Relaxed structures: Ga8Si3GeO4

Biaxial strain was applied to Ga8Si3GeO4 in the (100) plane. Positive strain is tensile. Indices refer to the conventional cell of the ordered crystal (C2). On the tetragonal axes of the simpler crystal in which Ge and Si aren't told apart, (100) is of the type {110}. The atoms and the rest of the lattice relaxed, so that the only stress is the imposed one.

Ga8Si3GeO4 (C2), relaxed in r2SCAN (VASP):
{"group": "C2", "cell": {"a": 7.126, "b": 10.52, "c": 7.128, "beta": 90.11}, "sites": [["Ga", "4c", 0.0246, 0.6248, 0.275], ["Ga", "4c", 0.0266, 0.1263, 0.779], ["Ga", "4c", 0.2222, 0.3735, 0.525], ["Ga", "4c", 0.2246, 0.8753, 0.0253], ["Ge", "2b", 0, 0.0005, 0.5], ["O", "2a", 0, 0.999, 0], ["O", "2b", 0, 0.5004, 0.5], ["O", "4c", 0.2493, 0.7503, 0.2494], ["Si", "2a", 0, 0.4999, 0], ["Si", "4c", 0.2496, 0.2499, 0.2489]]}

Ga8Si3GeO4 (C2), relaxed in PBEsol (VASP):
{"group": "C2", "cell": {"a": 7.129, "b": 10.464, "c": 7.127, "beta": 90.01}, "sites": [["Ga", "4c", 0.0261, 0.625, 0.2764], ["Ga", "4c", 0.0274, 0.1261, 0.7803], ["Ga", "4c", 0.2201, 0.3735, 0.5265], ["Ga", "4c", 0.2233, 0.8754, 0.027], ["Ge", "2b", 0, 0, 0.5], ["O", "2a", 0, 0.9989, 0], ["O", "2b", 0, 0.501, 0.5], ["O", "4c", 0.2494, 0.75, 0.2496], ["Si", "2a", 0, 0.5, 0], ["Si", "4c", 0.2496, 0.25, 0.2487]]}

Ga8Si3GeO4 (C2), -3% biaxial strain in the (100) plane, relaxed in r2SCAN (VASP):
{"group": "C2", "cell": {"a": 7.299, "b": 10.203, "c": 6.915, "beta": 90.21}, "sites": [["Ga", "4c", 0.0253, 0.6276, 0.2752], ["Ga", "4c", 0.0275, 0.129, 0.7797], ["Ga", "4c", 0.2211, 0.3764, 0.5248], ["Ga", "4c", 0.2236, 0.8779, 0.0258], ["Ge", "2b", 0, 0.9975, 0.5], ["O", "2a", 0, 0.996, 0], ["O", "2b", 0, 0.4978, 0.5], ["O", "4c", 0.249, 0.748, 0.2499], ["Si", "2a", 0, 0.4969, 0], ["Si", "4c", 0.2494, 0.247, 0.2487]]}

Ga8Si3GeO4 (C2), -3% biaxial strain in the (100) plane, relaxed in PBEsol (VASP):
{"group": "C2", "cell": {"a": 7.326, "b": 10.15, "c": 6.913, "beta": 90.19}, "sites": [["Ga", "4c", 0.027, 0.6281, 0.2764], ["Ga", "4c", 0.0284, 0.1295, 0.781], ["Ga", "4c", 0.2197, 0.3766, 0.5258], ["Ga", "4c", 0.2225, 0.8785, 0.0274], ["Ge", "2b", 0, 0.997, 0.5], ["O", "2a", 0, 0.9953, 0], ["O", "2b", 0, 0.4975, 0.5], ["O", "4c", 0.2492, 0.7475, 0.2501], ["Si", "2a", 0, 0.4966, 0], ["Si", "4c", 0.2496, 0.2466, 0.2483]]}

Ga8Si3GeO4 (C2), -1.5% biaxial strain in the (100) plane, relaxed in r2SCAN (VASP):
{"group": "C2", "cell": {"a": 7.208, "b": 10.361, "c": 7.022, "beta": 90.07}, "sites": [["Ga", "4c", 0.0246, 0.6255, 0.2749], ["Ga", "4c", 0.0271, 0.1281, 0.7792], ["Ga", "4c", 0.222, 0.3748, 0.5247], ["Ga", "4c", 0.2233, 0.8765, 0.0261], ["Ge", "2b", 0, 0.9995, 0.5], ["O", "2a", 0, 0.9983, 0], ["O", "2b", 0, 0.499, 0.5], ["O", "4c", 0.2487, 0.749, 0.25], ["Si", "2a", 0, 0.4978, 0], ["Si", "4c", 0.2498, 0.2487, 0.2484]]}

Ga8Si3GeO4 (C2), -1.5% biaxial strain in the (100) plane, relaxed in PBEsol (VASP):
{"group": "C2", "cell": {"a": 7.224, "b": 10.307, "c": 7.02, "beta": 90.06}, "sites": [["Ga", "4c", 0.0265, 0.6264, 0.2763], ["Ga", "4c", 0.0279, 0.1278, 0.7805], ["Ga", "4c", 0.22, 0.375, 0.5262], ["Ga", "4c", 0.2228, 0.8768, 0.0273], ["Ge", "2b", 0, 0.9987, 0.5], ["O", "2a", 0, 0.9974, 0], ["O", "2b", 0, 0.4993, 0.5], ["O", "4c", 0.2493, 0.7487, 0.2499], ["Si", "2a", 0, 0.4983, 0], ["Si", "4c", 0.2497, 0.2485, 0.2485]]}

Ga8Si3GeO4 (C2), +1.5% biaxial strain in the (100) plane, relaxed in r2SCAN (VASP):
{"group": "C2", "cell": {"a": 7.051, "b": 10.676, "c": 7.235, "beta": 90.12}, "sites": [["Ga", "4c", 0.0247, 0.8763, 0.2249], ["Ga", "4c", 0.0253, 0.375, 0.7215], ["Ga", "4c", 0.2223, 0.1276, 0.9746], ["Ga", "4c", 0.2249, 0.6257, 0.4747], ["Ge", "2a", 0, 0.4987, 0], ["O", "2a", 0, 0.998, 0], ["O", "2b", 0, 0.4991, 0.5], ["O", "4c", 0.2498, 0.7493, 0.2506], ["Si", "2b", 0, 0.9988, 0.5], ["Si", "4c", 0.2499, 0.7489, 0.749]]}

Ga8Si3GeO4 (C2), +1.5% biaxial strain in the (100) plane, relaxed in PBEsol (VASP):
{"group": "C2", "cell": {"a": 7.042, "b": 10.621, "c": 7.234, "beta": 90.19}, "sites": [["Ga", "4c", 0.0257, 0.8762, 0.2235], ["Ga", "4c", 0.027, 0.3753, 0.72], ["Ga", "4c", 0.2201, 0.128, 0.9731], ["Ga", "4c", 0.2237, 0.6258, 0.473], ["Ge", "2a", 0, 0.499, 0], ["O", "2a", 0, 0.9969, 0], ["O", "2b", 0, 0.4993, 0.5], ["O", "4c", 0.2495, 0.7492, 0.2506], ["Si", "2b", 0, 0.9985, 0.5], ["Si", "4c", 0.2496, 0.2487, 0.2512]]}

Ga8Si3GeO4 (C2), +3% biaxial strain in the (100) plane, relaxed in r2SCAN (VASP):
{"group": "C2", "cell": {"a": 6.991, "b": 10.834, "c": 7.34, "beta": 92.58}, "sites": [["Ga", "4c", 0.0234, 0.8766, 0.2245], ["Ga", "4c", 0.0245, 0.376, 0.7224], ["Ga", "4c", 0.2212, 0.1294, 0.9745], ["Ga", "4c", 0.2249, 0.6257, 0.4754], ["Ge", "2a", 0, 0.4986, 0], ["O", "2a", 0, 0.9883, 0], ["O", "2b", 0, 0.4917, 0.5], ["O", "4c", 0.2497, 0.7563, 0.2502], ["Si", "2b", 0, 0.9969, 0.5], ["Si", "4c", 0.2494, 0.2483, 0.2517]]}

Ga8Si3GeO4 (C2), +3% biaxial strain in the (100) plane, relaxed in PBEsol (VASP):
{"group": "C2", "cell": {"a": 6.967, "b": 10.778, "c": 7.346, "beta": 94.35}, "sites": [["Ga", "4c", 0.0229, 0.8763, 0.2237], ["Ga", "4c", 0.0241, 0.3771, 0.7213], ["Ga", "4c", 0.2164, 0.1301, 0.971], ["Ga", "4c", 0.2225, 0.6265, 0.4716], ["Ge", "2a", 0, 0.4995, 0], ["O", "2a", 0, 0.9828, 0], ["O", "2b", 0, 0.4882, 0.5], ["O", "4c", 0.2499, 0.7595, 0.2504], ["Si", "2b", 0, 0.9963, 0.5], ["Si", "4c", 0.2486, 0.2471, 0.2521]]}

Ga8Si3GeO4 (C2), +3% biaxial strain in the (100) plane, other dimensions held, relaxed in r2SCAN (VASP):
{"group": "C2", "cell": {"a": 7.126, "b": 10.834, "c": 7.342, "beta": 90.15}, "sites": [["Ga", "4c", 0.0244, 0.624, 0.2739], ["Ga", "4c", 0.0245, 0.1251, 0.7769], ["Ga", "4c", 0.2228, 0.3725, 0.5242], ["Ga", "4c", 0.2255, 0.8747, 0.0243], ["Ge", "2b", 0, 0.001, 0.5], ["O", "2a", 0, 0.0001, 0], ["O", "2b", 0, 0.5007, 0.5], ["O", "4c", 0.2497, 0.251, 0.7506], ["Si", "2a", 0, 0.5012, 0], ["Si", "4c", 0.2496, 0.7512, 0.7511]]}

Ga8Si3GeO4 (C2), +3% biaxial strain in the (100) plane, other dimensions held, relaxed in PBEsol (VASP):
{"group": "C2", "cell": {"a": 7.129, "b": 10.778, "c": 7.341, "beta": 90.01}, "sites": [["Ga", "4c", 0.0252, 0.6237, 0.2756], ["Ga", "4c", 0.0264, 0.125, 0.7792], ["Ga", "4c", 0.2212, 0.3722, 0.5263], ["Ga", "4c", 0.2242, 0.8744, 0.0257], ["Ge", "2b", 0, 0.0013, 0.5], ["O", "2a", 0, 0.0003, 0], ["O", "2b", 0, 0.502, 0.5], ["O", "4c", 0.2497, 0.751, 0.2491], ["Si", "2a", 0, 0.5013, 0], ["Si", "4c", 0.2499, 0.2512, 0.2491]]}
